Relaxed structures: Cmcm YGe3(010) on Fm-3m TiC(100)

5 cells of YGe3(010) on 8 of TiC(100), with [201] along [001]; the film is strained by −0.4% and −3.2% in the plane and +1.3% along its normal. The learned potential PET-MAD placed the film on the substrate, for up to three pairs of terminations. DFT then relaxed up to 6 Å on each side of the interface, with the rest of the substrate held and the rest of the film rigid, and the same atoms of each slab alone.

The interface (48 C, 60 Ge, 48 Ti and 20 Y atoms), relaxed in r2SCAN+rVV10:
176
Lattice="6.1178 6.1178 0 -6.1178 6.1178 0 0 0 46.08" pbc="T T F"
C -0.001 0 6.962
C -3.06 3.059 6.962
C -0.001 3.059 6.962
C 3.058 3.059 6.962
C -3.06 6.118 6.962
C -0.001 6.118 6.962
C 3.058 6.118 6.962
C -0.001 9.177 6.962
Ti -1.531 1.53 7.062
Ti 1.528 1.53 7.062
Ti -4.59 4.589 7.062
Ti -1.531 4.589 7.062
Ti 1.528 4.589 7.062
Ti 4.587 4.589 7.062
Ti -1.531 7.648 7.062
Ti 1.528 7.648 7.062
C 1.528 1.529 9.135
C -1.531 4.588 9.135
C 1.528 4.588 9.135
C 4.587 4.588 9.135
C -1.531 7.647 9.135
C 1.528 7.647 9.135
C 4.587 7.647 9.135
C 1.528 10.706 9.135
Ti -0.001 0.002 9.152
Ti -3.06 3.061 9.152
Ti -0.001 3.061 9.152
Ti 3.058 3.061 9.152
Ti -3.06 6.12 9.152
Ti -0.001 6.12 9.152
Ti 3.058 6.12 9.152
Ti -0.001 9.178 9.152
C 0 -0.001 11.288
Ti -1.53 1.532 11.296
Ti 1.528 1.532 11.296
C -3.059 3.058 11.288
C 0 3.058 11.288
C 3.059 3.058 11.288
Ti -4.589 4.591 11.296
Ti -1.53 4.591 11.296
Ti 1.528 4.591 11.296
Ti 4.587 4.591 11.296
C -3.059 6.117 11.288
C 0 6.117 11.288
C 3.058 6.117 11.288
Ti -1.53 7.65 11.296
Ti 1.528 7.649 11.296
C 0 9.176 11.288
Ti 0 0.001 13.434
Ti -3.059 3.06 13.429
Ti 0 3.059 13.436
Ti 3.059 3.06 13.431
Ti -3.058 6.119 13.436
Ti 0 6.119 13.434
Ti 3.058 6.118 13.436
Ti -0.001 9.178 13.436
C -1.529 1.529 13.464
C 1.53 1.529 13.468
C -4.589 4.59 13.464
C -1.529 4.59 13.466
C 1.527 4.589 13.467
C 4.587 4.591 13.468
C -1.528 7.649 13.467
C 1.528 7.647 13.466
C 0 0 15.635
Ti -1.52 1.522 15.568
C -3.059 3.059 15.606
C 0.003 3.058 15.63
C 3.059 3.059 15.613
Ti -4.598 4.597 15.568
Ti -1.521 4.598 15.567
Ti 1.524 4.588 15.572
Ti 4.587 4.594 15.571
C -3.058 6.12 15.631
C 0 6.118 15.636
C 3.058 6.116 15.631
Ti -4.587 7.642 15.571
Ti -1.524 7.648 15.572
Ti 1.521 7.638 15.567
C -0.003 9.178 15.631
Ti -3.059 3.059 17.593
Ti 3.059 3.059 17.63
Ti 0 0 17.705
Ti 0.001 3.055 17.667
Ti -3.053 6.117 17.667
Ti 0.001 6.118 17.709
Ti 3.054 6.119 17.668
Ti 0 9.182 17.667
C -1.534 1.548 17.802
C -1.548 4.581 17.809
C 1.517 4.58 17.84
C 4.581 4.603 17.842
C -4.581 7.634 17.841
C -1.516 7.656 17.84
C 1.548 7.655 17.809
C 1.535 10.688 17.802
Ge 1.602 4.236 19.83
Ge -4.449 4.478 19.779
Ge -1.641 4.458 19.791
Ge 4.232 4.517 19.828
Ge -4.23 7.715 19.826
Ge 1.643 7.778 19.791
Ge 4.452 7.757 19.778
Ge -1.6 7.997 19.83
Ge 0.001 0.001 20.528
Ge 0.003 6.117 20.524
Y -3.054 3.06 22.152
Y 0.621 1.869 22.509
Y 1.869 5.514 22.514
Y -1.857 6.723 22.517
Y -0.609 10.368 22.509
Ge -0.631 4.267 23.399
Ge -4.267 5.477 23.396
Ge 4.279 6.761 23.396
Ge 0.644 7.97 23.399
Ge -3.053 9.178 23.414
Ge 1.229 3.671 24.982
Ge -2.441 4.895 24.982
Ge -6.112 6.119 24.982
Ge 2.453 7.342 24.982
Ge -1.218 8.566 24.982
Y -1.217 2.448 26.003
Y 3.677 4.895 26.003
Y 0.006 6.118 26.003
Y -3.664 7.342 26.003
Y 1.23 9.789 26.003
Ge 0.618 1.834 28.299
Ge -3.052 3.057 28.299
Ge -0.606 4.283 28.274
Ge -4.277 5.507 28.274
Ge 1.842 5.504 28.299
Ge -1.829 6.728 28.299
Ge 4.288 6.73 28.274
Ge 0.618 7.954 28.274
Ge -3.053 9.177 28.274
Ge -0.605 10.399 28.299
Ge -0.603 4.284 30.747
Ge -4.274 5.507 30.747
Ge 4.291 6.731 30.747
Ge 0.62 7.954 30.747
Ge -3.05 9.178 30.747
Ge 0.62 1.837 30.773
Ge -3.051 3.06 30.773
Ge 1.843 5.507 30.773
Ge -1.827 6.731 30.773
Ge -0.604 10.402 30.773
Y 1.23 3.672 33.044
Y -2.44 4.895 33.044
Y -6.111 6.119 33.044
Y 2.454 7.342 33.044
Y -1.217 8.566 33.044
Ge -1.217 2.449 34.066
Ge 3.677 4.896 34.066
Ge 0.006 6.119 34.066
Ge -3.664 7.343 34.066
Ge 1.23 9.79 34.066
Ge 0.62 1.834 35.643
Ge -3.05 3.057 35.643
Ge 1.844 5.504 35.643
Ge -1.827 6.728 35.643
Ge -0.603 10.398 35.643
Y -0.604 4.28 36.627
Y -4.274 5.504 36.627
Y 4.291 6.728 36.627
Y 0.62 7.951 36.627
Y -3.051 9.175 36.627
Ge -1.198 2.443 39.097
Ge 1.234 3.668 39.107
Ge -2.437 4.892 39.107
Ge 3.697 4.89 39.097
Ge -6.108 6.116 39.107
Ge 0.026 6.114 39.097
Ge -3.645 7.338 39.097
Ge 2.457 7.339 39.107
Ge -1.213 8.563 39.107
Ge 1.249 9.785 39.097

The strained slab of Cmcm YGe3(010) alone (60 Ge and 20 Y atoms), relaxed in r2SCAN+rVV10:
80
Lattice="6.1178 6.1178 0 -6.1178 6.1178 0 0 0 33.6" pbc="T T F"
Ge 0.353 11.504 6.779
Ge -1.247 2.782 7.064
Ge 1.212 3.202 7.088
Ge 4.085 4.841 7.127
Ge -0.215 6.32 7.123
Ge -4.018 7.046 7.287
Ge 2.885 7.504 7.254
Ge -1.188 8.518 7.299
Ge 1.196 9.341 7.447
Ge -2.231 4.999 7.598
Y 1.894 5.476 9.216
Y -0.54 10.353 9.741
Y 0.57 1.862 9.78
Y -3.025 3.09 9.784
Y -1.9 6.798 9.772
Ge 3.046 3.134 10.688
Ge -0.554 4.362 10.686
Ge -4.284 5.522 10.722
Ge 4.266 6.669 10.687
Ge 0.655 7.882 10.672
Ge 1.24 3.675 12.268
Ge -2.43 4.899 12.268
Ge -6.101 6.122 12.268
Ge 2.464 7.346 12.268
Ge -1.207 8.569 12.268
Y -1.206 2.451 13.289
Y 3.688 4.898 13.289
Y 0.017 6.122 13.289
Y -3.653 7.345 13.289
Y 1.241 9.793 13.289
Ge 0.629 1.837 15.585
Ge -3.041 3.061 15.585
Ge -0.595 4.286 15.559
Ge -4.266 5.51 15.559
Ge 1.853 5.508 15.585
Ge -1.818 6.731 15.585
Ge 4.299 6.734 15.559
Ge 0.628 7.957 15.559
Ge -3.042 9.181 15.559
Ge -0.594 10.402 15.585
Ge -0.592 4.287 18.033
Ge -4.263 5.511 18.033
Ge 4.302 6.734 18.033
Ge 0.631 7.958 18.033
Ge -3.039 9.181 18.033
Ge 0.631 1.84 18.058
Ge -3.04 3.064 18.058
Ge 1.854 5.511 18.058
Ge -1.816 6.734 18.058
Ge -0.593 10.405 18.058
Y 1.241 3.675 20.329
Y -2.429 4.899 20.329
Y -6.1 6.122 20.329
Y 2.465 7.346 20.329
Y -1.206 8.569 20.329
Ge -1.206 2.452 21.352
Ge 3.688 4.899 21.352
Ge 0.017 6.123 21.352
Ge -3.654 7.346 21.352
Ge 1.241 9.793 21.352
Ge 0.631 1.837 22.928
Ge -3.039 3.06 22.928
Ge 1.855 5.508 22.928
Ge -1.816 6.731 22.928
Ge -0.592 10.402 22.928
Y -0.593 4.284 23.912
Y -4.263 5.507 23.912
Y 4.302 6.731 23.912
Y 0.631 7.954 23.912
Y -3.04 9.178 23.912
Ge -1.187 2.447 26.383
Ge 1.245 3.672 26.393
Ge -2.426 4.895 26.393
Ge 3.708 4.894 26.383
Ge -6.097 6.119 26.393
Ge 0.037 6.117 26.383
Ge -3.634 7.341 26.383
Ge 2.468 7.343 26.393
Ge -1.202 8.566 26.393
Ge 1.26 9.788 26.383

The interface (48 C, 60 Ge, 48 Ti and 20 Y atoms), relaxed in r2SCAN+rVV10:
176
Lattice="6.1178 6.1178 0 -6.1178 6.1178 0 0 0 46.08" pbc="T T F"
C -0.001 0 6.899
C -3.06 3.059 6.899
C -0.001 3.059 6.899
C 3.058 3.059 6.899
C -3.06 6.118 6.899
C -0.001 6.118 6.899
C 3.058 6.118 6.899
C -0.001 9.177 6.899
Ti -1.531 1.53 6.999
Ti 1.528 1.53 6.999
Ti -4.59 4.589 6.999
Ti -1.531 4.589 6.999
Ti 1.528 4.589 6.999
Ti 4.587 4.589 6.999
Ti -1.531 7.648 6.999
Ti 1.528 7.648 6.999
Ti -0.001 0.002 9.089
C 1.528 1.529 9.072
Ti -3.06 3.061 9.089
Ti -0.001 3.061 9.089
Ti 3.058 3.061 9.089
C -1.531 4.588 9.072
C 1.528 4.588 9.072
C 4.587 4.588 9.072
Ti -3.06 6.12 9.089
Ti -0.001 6.12 9.089
Ti 3.058 6.12 9.089
C -1.531 7.647 9.072
C 1.528 7.647 9.072
C 4.587 7.647 9.072
Ti -0.001 9.178 9.089
C 1.528 10.706 9.072
C 0 -0.001 11.225
Ti -1.53 1.532 11.233
Ti 1.528 1.532 11.233
C -3.059 3.058 11.225
C 0 3.058 11.225
C 3.059 3.058 11.225
Ti -4.589 4.591 11.233
Ti -1.53 4.591 11.233
Ti 1.528 4.591 11.233
Ti 4.587 4.591 11.233
C -3.059 6.117 11.225
C 0 6.117 11.225
C 3.058 6.117 11.225
Ti -1.53 7.65 11.233
Ti 1.528 7.649 11.233
C 0 9.176 11.225
C 1.521 1.527 13.402
Ti 0.001 3.051 13.373
Ti 3.056 3.069 13.373
C -1.528 4.584 13.389
C 1.536 4.593 13.403
C 4.587 4.595 13.412
Ti -3.066 6.114 13.362
Ti 0.006 6.124 13.363
Ti 3.067 6.123 13.385
Ti 6.108 6.114 13.385
C 4.588 7.644 13.412
C -1.533 7.654 13.389
C 1.533 7.652 13.406
Ti -0.005 9.186 13.371
Ti 3.063 9.169 13.371
C 1.524 10.704 13.406
Ti -1.515 4.576 15.473
Ti 1.541 4.606 15.511
Ti 4.576 4.606 15.544
C -3.066 6.102 15.513
C 0.006 6.135 15.514
Ti -4.601 7.631 15.51
Ti 4.598 7.63 15.545
Ti -1.544 7.662 15.472
Ti 1.545 7.663 15.506
Ti 1.513 10.691 15.505
C -3.049 3.056 15.573
C 0.016 3.054 15.566
C 3.042 3.066 15.566
C 3.059 6.134 15.619
C -0.011 9.181 15.573
C -0.001 12.221 15.618
Ti -3.03 6.08 17.489
Ti -0.031 6.159 17.493
Ti 3.018 3.032 17.593
Ti -2.997 3.093 17.602
Ti 0.038 3.086 17.594
Ti -0.062 9.146 17.6
C -1.471 4.619 17.715
Ti 3.024 6.173 17.72
C -1.59 7.621 17.713
Ti 0.034 12.181 17.718
C 1.507 4.63 17.837
C -4.568 7.605 17.835
C -1.503 1.563 17.872
C -4.544 4.553 17.892
C 1.485 7.685 17.893
C -1.557 10.674 17.872
Y 0.374 5.393 20.187
Y -3.43 6.819 20.186
Y 1.53 9.164 20.223
Y -0.998 1.821 20.266
Y 4.059 4.278 20.266
Ge -2.15 4.298 21.112
Ge -0.907 7.914 21.112
Ge 1.531 3.047 21.192
Ge 2.753 6.68 21.153
Ge 0.308 11.651 21.152
Ge -0.335 3.672 22.745
Ge -3.973 4.906 22.719
Ge 0.916 7.307 22.719
Ge -2.721 8.541 22.745
Ge 4.59 6.107 22.762
Y 0.917 1.225 23.735
Y 2.145 4.87 23.735
Y -1.529 6.107 23.742
Y 3.348 8.559 23.73
Y -0.287 9.772 23.73
Ge -0.917 1.822 26.025
Ge 1.529 3.048 25.999
Ge -2.142 4.272 25.999
Ge 3.977 4.27 26.025
Ge 0.306 5.493 26.025
Ge -3.364 6.717 26.025
Ge 2.753 6.719 25.999
Ge -0.918 7.942 25.999
Ge 1.53 9.164 26.025
Ge 0.306 11.613 25.999
Ge -0.916 1.825 28.499
Ge 1.532 3.049 28.473
Ge -2.139 4.272 28.473
Ge 3.978 4.272 28.499
Ge 0.308 5.496 28.499
Ge -3.363 6.72 28.499
Ge 2.755 6.719 28.473
Ge -0.915 7.943 28.473
Ge 1.531 9.167 28.499
Ge 0.308 11.614 28.473
Y -0.305 3.66 30.769
Y -3.976 4.884 30.769
Y 4.589 6.108 30.769
Y 0.918 7.331 30.769
Y -2.752 8.555 30.769
Ge 0.918 1.214 31.792
Ge 2.141 4.884 31.792
Ge -1.529 6.108 31.792
Ge 3.365 8.555 31.792
Ge -0.306 9.779 31.792
Ge -0.918 1.825 33.371
Ge 3.976 4.272 33.371
Ge 0.305 5.496 33.371
Ge -3.365 6.719 33.371
Ge 1.529 9.166 33.371
Y 1.53 3.048 34.391
Y -2.141 4.272 34.391
Y 2.753 6.719 34.391
Y -0.918 7.942 34.391
Y 0.306 11.613 34.391
Ge 0.911 1.213 36.68
Ge -0.303 3.662 36.703
Ge -3.974 4.886 36.703
Ge 2.135 4.884 36.68
Ge -1.536 6.107 36.68
Ge 4.591 6.109 36.703
Ge 0.92 7.333 36.703
Ge -2.75 8.556 36.703
Ge 3.358 8.554 36.68
Ge -0.312 9.778 36.68
Ge 0.926 1.203 39.181
Ge -0.302 3.65 39.198
Ge -3.973 4.874 39.198
Ge 2.149 4.874 39.181
Ge -1.521 6.098 39.181
Ge 4.592 6.097 39.198
Ge 0.922 7.321 39.198
Ge -2.749 8.544 39.198
Ge 3.373 8.545 39.181
Ge -0.298 9.768 39.181

The strained slab of Cmcm YGe3(010) alone (60 Ge and 20 Y atoms), relaxed in r2SCAN+rVV10:
80
Lattice="6.1178 6.1178 0 -6.1178 6.1178 0 0 0 32" pbc="T T F"
Y -0.916 1.825 6.575
Y 3.978 4.272 6.575
Y 0.308 5.496 6.575
Y -3.363 6.72 6.575
Y 1.531 9.167 6.575
Ge 1.531 3.049 7.278
Ge -2.139 4.273 7.278
Ge 2.755 6.72 7.278
Ge -0.916 7.943 7.278
Ge 0.308 11.614 7.278
Ge -0.304 3.661 8.934
Ge -3.974 4.884 8.934
Ge 4.59 6.108 8.934
Ge 0.92 7.331 8.934
Ge -2.751 8.555 8.934
Y 0.92 1.213 9.931
Y 2.144 4.884 9.931
Y -1.527 6.108 9.931
Y 3.367 8.555 9.931
Y -0.303 9.778 9.931
Ge -0.916 1.822 12.212
Ge 1.531 3.048 12.187
Ge -2.14 4.271 12.187
Ge 3.979 4.269 12.212
Ge 0.308 5.493 12.212
Ge -3.363 6.717 12.212
Ge 2.754 6.719 12.187
Ge -0.916 7.942 12.187
Ge 1.532 9.164 12.212
Ge 0.307 11.613 12.187
Ge -0.914 1.825 14.686
Ge 1.534 3.049 14.661
Ge -2.137 4.272 14.661
Ge 3.98 4.272 14.686
Ge 0.309 5.496 14.686
Ge -3.361 6.719 14.686
Ge 2.757 6.719 14.661
Ge -0.914 7.943 14.661
Ge 1.533 9.166 14.686
Ge 0.31 11.613 14.661
Y -0.304 3.66 16.957
Y -3.974 4.884 16.957
Y 4.59 6.107 16.957
Y 0.92 7.331 16.957
Y -2.751 8.554 16.957
Ge 0.919 1.214 17.979
Ge 2.143 4.884 17.979
Ge -1.528 6.108 17.979
Ge 3.366 8.555 17.979
Ge -0.304 9.778 17.979
Ge -0.916 1.825 19.558
Ge 3.978 4.272 19.558
Ge 0.307 5.495 19.558
Ge -3.363 6.719 19.558
Ge 1.531 9.166 19.558
Y 1.531 3.048 20.579
Y -2.139 4.271 20.579
Y 2.755 6.719 20.579
Y -0.916 7.942 20.579
Y 0.308 11.613 20.579
Ge 0.913 1.213 22.867
Ge -0.301 3.662 22.89
Ge -3.972 4.885 22.89
Ge 2.136 4.883 22.867
Ge -1.534 6.107 22.867
Ge 4.593 6.109 22.89
Ge 0.922 7.332 22.89
Ge -2.749 8.556 22.89
Ge 3.36 8.554 22.867
Ge -0.311 9.778 22.867
Ge 0.927 1.203 25.368
Ge -0.3 3.65 25.385
Ge -3.971 4.873 25.385
Ge 2.151 4.874 25.368
Ge -1.52 6.097 25.368
Ge 4.594 6.097 25.385
Ge 0.923 7.321 25.385
Ge -2.747 8.544 25.385
Ge 3.374 8.544 25.368
Ge -0.296 9.768 25.368

The interface (48 C, 60 Ge, 48 Ti and 20 Y atoms), relaxed in r2SCAN+rVV10:
176
Lattice="6.1178 6.1178 0 -6.1178 6.1178 0 0 0 46.08" pbc="T T F"
C -0.001 0 6.933
C -3.06 3.059 6.933
C -0.001 3.059 6.933
C 3.058 3.059 6.933
C -3.06 6.118 6.933
C -0.001 6.118 6.933
C 3.058 6.118 6.933
C -0.001 9.177 6.933
Ti -1.531 1.53 7.033
Ti 1.528 1.53 7.033
Ti -4.59 4.589 7.033
Ti -1.531 4.589 7.033
Ti 1.528 4.589 7.033
Ti 4.587 4.589 7.033
Ti -1.531 7.648 7.033
Ti 1.528 7.648 7.033
Ti -0.001 0.002 9.122
C 1.528 1.529 9.106
Ti -3.06 3.061 9.122
Ti -0.001 3.061 9.122
Ti 3.058 3.061 9.122
C -1.531 4.588 9.106
C 1.528 4.588 9.106
C 4.587 4.588 9.106
Ti -3.06 6.12 9.122
Ti -0.001 6.12 9.122
Ti 3.058 6.12 9.122
C -1.531 7.647 9.106
C 1.528 7.647 9.106
C 4.587 7.647 9.106
Ti -0.001 9.178 9.122
C 1.528 10.706 9.106
C 0 -0.001 11.259
Ti -1.53 1.532 11.267
Ti 1.528 1.532 11.267
C -3.059 3.058 11.259
C 0 3.058 11.259
C 3.059 3.058 11.259
Ti -4.589 4.591 11.267
Ti -1.53 4.591 11.267
Ti 1.528 4.591 11.267
Ti 4.587 4.591 11.267
C -3.059 6.117 11.259
C 0 6.117 11.259
C 3.058 6.117 11.259
Ti -1.53 7.65 11.267
Ti 1.528 7.649 11.267
C 0 9.176 11.259
C -1.527 1.534 13.426
C 1.533 1.536 13.428
Ti -3.058 3.069 13.416
Ti 0.003 3.065 13.412
Ti 3.061 3.067 13.415
C -4.586 4.592 13.431
C -1.529 4.592 13.432
C 1.532 4.593 13.432
C 4.591 4.594 13.431
Ti -6.115 6.118 13.413
Ti -3.057 6.118 13.414
Ti 0.003 6.118 13.412
Ti 3.061 6.119 13.413
C -1.527 7.65 13.427
C 1.532 7.654 13.427
Ti 0.004 9.184 13.413
Ti -1.529 1.54 15.54
Ti 1.539 1.539 15.54
Ti -1.53 7.657 15.543
Ti 1.537 7.656 15.54
C 0.009 0.008 15.586
C -3.055 3.068 15.604
C 0.004 3.069 15.594
C 3.063 3.068 15.604
Ti -4.578 4.6 15.572
Ti -1.522 4.595 15.564
Ti 1.54 4.599 15.565
C -3.05 6.124 15.597
C 0.009 6.123 15.588
C 3.067 6.123 15.593
C 0.003 9.185 15.595
Ti -1.523 10.711 15.563
Ti 0.013 0.055 17.63
Ti 0.002 3.022 17.644
Ti 0.018 6.167 17.633
Ti 0.003 9.14 17.646
C -1.524 1.538 17.738
C 1.528 1.548 17.746
Ti -3.046 6.167 17.669
Ti 3.074 6.163 17.659
C -1.523 7.653 17.742
C 1.53 7.663 17.742
Ti -3.064 9.157 17.682
Ti 3.055 9.153 17.681
C -4.574 4.595 17.776
C -1.521 4.596 17.782
C 1.547 4.592 17.789
C 4.597 4.607 17.772
Ge -1.239 4.647 19.747
Ge -1.268 10.727 19.743
Ge -4.7 4.864 19.768
Ge 1.44 4.922 19.8
Ge 3.524 6.631 20.638
Ge 1.872 2.522 20.697
Ge -2.655 6.57 20.659
Ge 1.806 8.601 20.691
Ge -0.667 2.258 20.974
Ge -0.731 8.29 21.009
Ge 1.143 4.842 22.84
Ge -2.588 5.918 23.034
Ge 3.534 6.007 23.046
Ge -1.22 9.784 23.011
Ge -0.089 0.926 23.093
Ge -1.269 3.603 23.069
Ge 2.365 8.595 23.13
Ge 1.151 10.932 23.105
Ge 2.327 2.444 23.157
Ge 0.039 7.158 23.174
Y 2.994 4.204 25.418
Y -0.677 5.428 25.418
Y -4.348 6.651 25.418
Y 4.217 7.875 25.418
Y 0.546 9.098 25.418
Ge 0.546 2.981 26.44
Ge -3.125 4.204 26.44
Ge 1.77 6.652 26.44
Ge -1.901 7.875 26.44
Ge -0.678 11.546 26.44
Ge -1.29 3.592 28.019
Ge 3.605 6.039 28.019
Ge -0.066 7.263 28.019
Ge -3.737 8.486 28.019
Ge 1.157 10.933 28.019
Y -0.066 1.145 29.04
Y 1.158 4.815 29.04
Y -2.513 6.039 29.04
Y 2.381 8.486 29.04
Y -1.289 9.71 29.04
Ge 0.546 2.98 31.31
Ge -3.125 4.204 31.31
Ge 2.994 4.201 31.336
Ge -0.677 5.425 31.336
Ge -4.348 6.649 31.336
Ge 1.769 6.651 31.31
Ge -1.902 7.874 31.31
Ge 4.217 7.872 31.336
Ge 0.546 9.096 31.336
Ge -0.678 11.545 31.31
Ge 0.548 2.981 33.784
Ge -3.122 4.204 33.784
Ge 2.995 4.204 33.81
Ge -0.676 5.428 33.81
Ge -4.346 6.651 33.81
Ge 1.772 6.651 33.784
Ge -1.899 7.875 33.784
Ge 4.219 7.875 33.81
Ge 0.548 9.098 33.81
Ge -0.675 11.545 33.784
Y -1.288 3.592 36.063
Y 3.606 6.039 36.063
Y -0.065 7.263 36.063
Y -3.735 8.486 36.063
Y 1.159 10.933 36.063
Ge -0.065 1.147 37.069
Ge 1.158 4.817 37.069
Ge -2.512 6.041 37.069
Ge 2.382 8.488 37.069
Ge -1.289 9.712 37.069
Ge 2.994 4.207 38.749
Ge -0.677 5.43 38.749
Ge -4.348 6.654 38.749
Ge 4.217 7.877 38.749
Ge 0.547 9.101 38.749
Y 0.547 2.984 39.384
Y -3.124 4.208 39.384
Y 1.77 6.655 39.384
Y -1.901 7.879 39.384
Y -0.677 11.549 39.384

The strained slab of Cmcm YGe3(010) alone (60 Ge and 20 Y atoms), relaxed in r2SCAN+rVV10:
80
Lattice="6.1178 6.1178 0 -6.1178 6.1178 0 0 0 32" pbc="T T F"
Ge 0.017 1.537 6.621
Ge 1.241 5.208 6.62
Ge -2.431 6.431 6.621
Ge 2.464 8.878 6.621
Ge -1.207 10.102 6.62
Ge 2.464 2.761 6.654
Ge -1.207 3.985 6.654
Ge -4.877 5.208 6.655
Ge 3.688 6.431 6.654
Ge 0.017 7.654 6.654
Ge 0.016 1.538 9.08
Ge 2.463 2.762 9.116
Ge -1.207 3.986 9.117
Ge -4.878 5.209 9.117
Ge 1.24 5.209 9.079
Ge -2.431 6.433 9.08
Ge 3.687 6.433 9.116
Ge 0.016 7.656 9.116
Ge 2.464 8.88 9.08
Ge -1.207 10.103 9.079
Y -1.819 2.151 11.418
Y 3.075 4.598 11.418
Y -0.596 5.822 11.418
Y -4.266 7.045 11.418
Y 0.628 9.492 11.418
Ge 0.627 3.375 12.441
Ge -3.043 4.599 12.441
Ge 5.522 5.822 12.441
Ge 1.851 7.046 12.441
Ge -1.82 8.269 12.441
Ge 2.462 2.763 14.019
Ge -1.208 3.986 14.019
Ge -4.879 5.21 14.019
Ge 3.686 6.433 14.019
Ge 0.015 7.657 14.019
Y 0.016 1.539 15.04
Y 1.239 5.21 15.04
Y -2.432 6.433 15.04
Y 2.463 8.88 15.04
Y -1.208 10.104 15.04
Ge -1.819 2.148 17.336
Ge 0.627 3.374 17.311
Ge -3.044 4.598 17.311
Ge 3.075 4.596 17.336
Ge -0.596 5.819 17.336
Ge 5.521 5.821 17.311
Ge -4.267 7.043 17.336
Ge 1.851 7.045 17.311
Ge -1.82 8.268 17.311
Ge 0.628 9.49 17.336
Ge -1.818 2.151 19.81
Ge 0.63 3.375 19.784
Ge -3.041 4.598 19.784
Ge 3.076 4.599 19.81
Ge -0.595 5.822 19.81
Ge 5.524 5.822 19.784
Ge -4.265 7.046 19.81
Ge 1.853 7.045 19.784
Ge -1.817 8.269 19.784
Ge 0.629 9.493 19.81
Y 2.464 2.763 22.063
Y -1.207 3.986 22.063
Y -4.878 5.21 22.063
Y 3.687 6.433 22.063
Y 0.017 7.657 22.063
Ge 0.016 1.541 23.069
Ge 1.24 5.212 23.069
Ge -2.431 6.435 23.069
Ge 2.463 8.882 23.069
Ge -1.208 10.106 23.069
Ge -1.819 2.154 24.75
Ge 3.075 4.601 24.75
Ge -0.596 5.824 24.75
Ge -4.266 7.048 24.75
Ge 0.628 9.495 24.75
Y 0.628 3.379 25.384
Y -3.043 4.602 25.384
Y 5.522 5.826 25.384
Y 1.851 7.049 25.384
Y -1.819 8.273 25.384
